Relaxed structures: Fd-3m Lu2Ti2O7(110) on F-43m InP(110)

1 cell of Lu2Ti2O7(110) on 3 of InP(110), with [1-10] along [1-1-2]; the film is strained by +2.6% and +2.6% in the plane and −1.6% along its normal. The learned potential PET-MAD placed the film on the substrate, for up to three pairs of terminations. DFT then relaxed up to 6 Å on each side of the interface, with the rest of the substrate held and the rest of the film rigid, and the same atoms of each slab alone.

The strained slab of Fd-3m Lu2Ti2O7(110) alone (24 Lu, 84 O and 24 Ti atoms), relaxed in r2SCAN+rVV10:
132
Lattice="4.162 5.886 0 -8.3241 5.886 0 0 0 34.56" pbc="T T F"
O 2.201 4.174 6.736
O -0.391 0.913 6.815
Ti 2.071 5.941 7.021
Lu -0.602 3.155 7.135
O -2.575 2.166 7.216
O 0.024 5.543 7.263
O -1.986 4.365 8.338
O -5.456 6.904 8.514
O -0.86 7.925 8.584
O 0.573 2.638 8.742
Ti -3.37 3.026 8.678
Ti -1.087 6.024 8.666
Lu -7.652 6.227 8.743
Lu -5.548 9.205 8.719
O 2.458 5.695 8.754
O -3.569 9.982 8.762
O -4.489 4.311 9.621
O -2.636 6.653 9.896
Ti -4.592 6.236 9.994
Lu -2.228 8.961 9.991
O -2.554 2.315 10.136
O -0.183 5.534 10.169
Ti 1.874 6.128 10.527
Lu -0.133 3.19 10.626
O -0.498 0.787 10.715
O 1.957 4.234 10.728
O -6.361 5.8 10.684
O -4.675 8.105 10.667
O -3.805 5.606 12.038
Lu -1.684 6.131 11.998
O -1.363 8.345 12.008
Ti -7.508 6.09 12.14
O 1.139 6.697 12.102
Ti -5.399 9.05 12.123
O 1.076 2.249 12.159
Lu -3.429 3.132 12.248
O -1.414 3.955 12.174
O -3.827 10.129 12.191
O 1.994 4.168 13.548
O -6.331 5.626 13.548
O -0.453 0.73 13.554
O -4.619 8.077 13.553
Lu -0.266 3.174 13.828
Ti -4.435 6.125 13.837
Ti 1.816 6.121 13.832
Lu -2.361 9.062 13.828
O -2.536 2.191 14.113
O -4.248 4.171 14.118
O -0.088 5.625 14.115
O -2.535 6.617 14.113
O 0.793 2.426 15.562
Ti -3.39 3.18 15.558
O -1.681 4.168 15.565
O 2.466 5.636 15.563
Lu -7.555 6.12 15.563
Ti -1.304 6.121 15.559
O -5.094 6.601 15.563
O -0.936 8.067 15.56
Lu -5.478 9.072 15.563
O -3.414 9.819 15.561
O -2.538 2.191 17.012
O -4.249 4.168 17.006
O -0.088 5.626 17.006
O -2.534 6.616 17.012
Lu -0.28 3.176 17.286
Ti -4.427 6.121 17.29
Ti 1.808 6.125 17.295
Lu -2.347 9.06 17.286
O -0.454 0.731 17.571
O 1.995 4.171 17.576
O -6.331 5.625 17.574
O -4.617 8.078 17.571
O 1.145 2.181 19.018
Lu -3.396 3.186 19.021
O -1.333 3.933 19.019
O -3.777 5.636 19.021
Ti -7.547 6.121 19.017
Lu -1.311 6.12 19.021
O 1.149 6.601 19.021
O -1.288 8.312 19.02
Ti -5.471 9.066 19.016
O -3.762 10.054 19.023
O -0.453 0.73 20.47
O 1.994 4.168 20.464
O -6.331 5.626 20.464
O -4.619 8.077 20.47
Lu -0.266 3.174 20.744
Ti 1.816 6.121 20.748
Lu -2.361 9.062 20.744
Ti -4.435 6.125 20.753
O -2.536 2.191 21.029
O -4.248 4.171 21.035
O -0.088 5.625 21.032
O -2.535 6.617 21.029
O -1.755 4.227 22.403
O -0.987 8.096 22.43
O -3.463 9.854 22.436
Ti -3.324 3.156 22.451
O 2.504 5.652 22.537
Ti -1.261 6.062 22.455
Lu -7.694 6.156 22.477
O -5.171 6.606 22.512
Lu -5.575 9.269 22.523
O 0.731 2.475 22.582
O -2.623 2.167 23.911
O -4.285 4.206 23.864
O -0.104 5.722 23.907
O -2.584 6.608 23.856
Lu -2.24 8.973 23.967
Ti -4.384 6.08 24.067
O -6.402 5.538 24.506
O -4.531 8.167 24.491
Lu -0.109 3.065 24.62
Ti 1.688 6.213 24.572
O 1.909 4.233 24.743
O -0.555 0.792 24.795
Lu -3.458 3.242 25.898
O -1.466 4.015 25.911
O -3.765 5.647 25.87
Lu -1.403 6.15 25.904
O -1.491 8.445 25.855
Ti -7.352 6.075 25.956
Ti -5.337 8.883 25.952
O 1.285 2.093 26.052
O 0.844 6.796 26.093
O -4.07 10.282 26.342
O -6.262 5.65 27.399
O -4.576 7.986 27.384
Lu -2.457 9.192 27.506
Ti -4.168 5.94 27.585
O -4.318 4.066 27.853
O -2.457 6.639 27.868
